Relaxed structures: monolayer GeS on Tl(10-10)

The learned potential PET-MAD placed the sheet on the contact. DFT then relaxed the sheet and the contact's outer planes.

The sheet on a slab of the contact (Ge12S12Tl30), relaxed in r2SCAN+rVV10:
54
Lattice="3.5325 0 0 0 27.6402 0 0 0 25.8834" pbc="T T F"
Tl 1.766 2.764 7.064
Tl 1.766 8.292 7.064
Tl 1.766 13.82 7.064
Tl 1.766 19.348 7.064
Tl 1.766 24.876 7.064
Tl 0 0 7.52
Tl 0 5.528 7.52
Tl 0 11.056 7.52
Tl 0 16.584 7.52
Tl 0 22.112 7.52
Tl 0 2.764 9.918
Tl 0 8.292 9.918
Tl 0 13.82 9.918
Tl 0 19.348 9.918
Tl 0 24.876 9.918
Tl 1.766 0 10.394
Tl 1.766 5.528 10.394
Tl 1.766 11.056 10.394
Tl 1.766 16.584 10.394
Tl 1.766 22.112 10.394
Tl 1.691 8.166 12.829
Tl 1.775 13.711 12.808
Tl 1.699 2.649 12.891
Tl 1.837 19.207 12.855
Tl 1.782 24.739 12.915
Tl 3.5 5.441 13.19
Tl 0.045 16.432 13.245
Tl 0.063 21.91 13.192
Tl 0.002 27.522 13.18
Tl 3.52 10.95 13.26
Ge 2.534 4.717 16.146
Ge 2.568 9.383 16.101
Ge 2.587 14.019 16.105
Ge 2.577 18.646 16.11
Ge 2.535 0.16 16.221
Ge 2.551 23.267 16.169
S 0.77 3.103 16.44
S 0.8 7.757 16.361
S 0.818 12.394 16.39
S 0.814 17.018 16.408
S 0.789 21.637 16.435
S 0.774 26.184 16.5
S 2.574 10.093 18.431
S 2.58 14.717 18.44
S 2.567 19.327 18.446
S 2.555 5.488 18.452
S 2.551 23.904 18.527
S 2.542 0.875 18.556
Ge 0.791 7.098 18.706
Ge 0.812 11.699 18.719
Ge 0.816 16.319 18.741
Ge 0.773 2.483 18.801
Ge 0.8 20.925 18.764
Ge 0.782 25.503 18.834

The sheet on a slab of the contact (Ge12S12Tl40), relaxed in r2SCAN+rVV10:
64
Lattice="3.5325 0 0 0 27.6402 0 0 0 29.0197" pbc="T T F"
Tl 0 2.764 6.905
Tl 0 8.292 6.905
Tl 0 13.82 6.905
Tl 0 19.348 6.905
Tl 0 24.876 6.905
Tl 1.766 0 7.775
Tl 1.766 5.528 7.775
Tl 1.766 11.056 7.775
Tl 1.766 16.584 7.775
Tl 1.766 22.112 7.775
Tl 1.766 2.764 9.852
Tl 1.766 8.292 9.852
Tl 1.766 13.82 9.852
Tl 1.766 19.348 9.852
Tl 1.766 24.876 9.852
Tl 0 0 10.693
Tl 0 5.528 10.693
Tl 0 11.056 10.693
Tl 0 16.584 10.693
Tl 0 22.112 10.693
Tl 0 2.764 12.798
Tl 0 8.292 12.798
Tl 0 13.82 12.798
Tl 0 19.348 12.798
Tl 0 24.876 12.798
Tl 1.766 0 13.599
Tl 1.766 5.528 13.599
Tl 1.766 11.056 13.599
Tl 1.766 16.584 13.599
Tl 1.766 22.112 13.599
Tl 1.761 24.884 15.732
Tl 1.825 2.723 15.791
Tl 1.796 8.245 15.838
Tl 1.726 13.813 15.824
Tl 1.714 19.356 15.759
Tl 0.044 5.441 16.477
Tl 0.03 11.02 16.461
Tl 3.531 16.622 16.481
Tl 3.517 22.139 16.537
Tl 0.015 27.593 16.523
Ge 2.595 25.195 19.226
Ge 2.593 2.196 19.274
Ge 2.551 20.498 19.253
Ge 2.557 6.796 19.363
Ge 2.521 11.354 19.437
Ge 2.507 15.891 19.38
S 0.78 18.878 19.525
S 0.824 23.568 19.516
S 0.83 0.573 19.599
S 0.745 14.274 19.636
S 0.798 5.171 19.66
S 0.762 9.732 19.693
S 2.579 2.859 21.616
S 2.569 21.266 21.566
S 2.591 25.887 21.559
S 2.547 7.448 21.719
S 2.533 16.66 21.698
S 2.522 12.053 21.785
Ge 0.77 18.272 21.904
Ge 0.809 22.87 21.853
Ge 0.829 27.48 21.918
Ge 0.814 4.449 21.981
Ge 0.779 9.045 22.03
Ge 0.754 13.661 22.011
